Relaxed crystal structures

Sc2Hg3In3 (Pmmm), relaxed in r2SCAN:
{"group": "Pmmm", "cell": {"a": 4.462, "b": 4.448, "c": 8.822}, "sites": [["Sc", "2q", 0, 0, 0.2496], ["Hg", "1e", 0, 0.5, 0], ["Hg", "2t", 0.5, 0.5, 0.2504], ["In", "1b", 0.5, 0, 0], ["In", "1d", 0.5, 0, 0.5], ["In", "1g", 0, 0.5, 0.5]]}
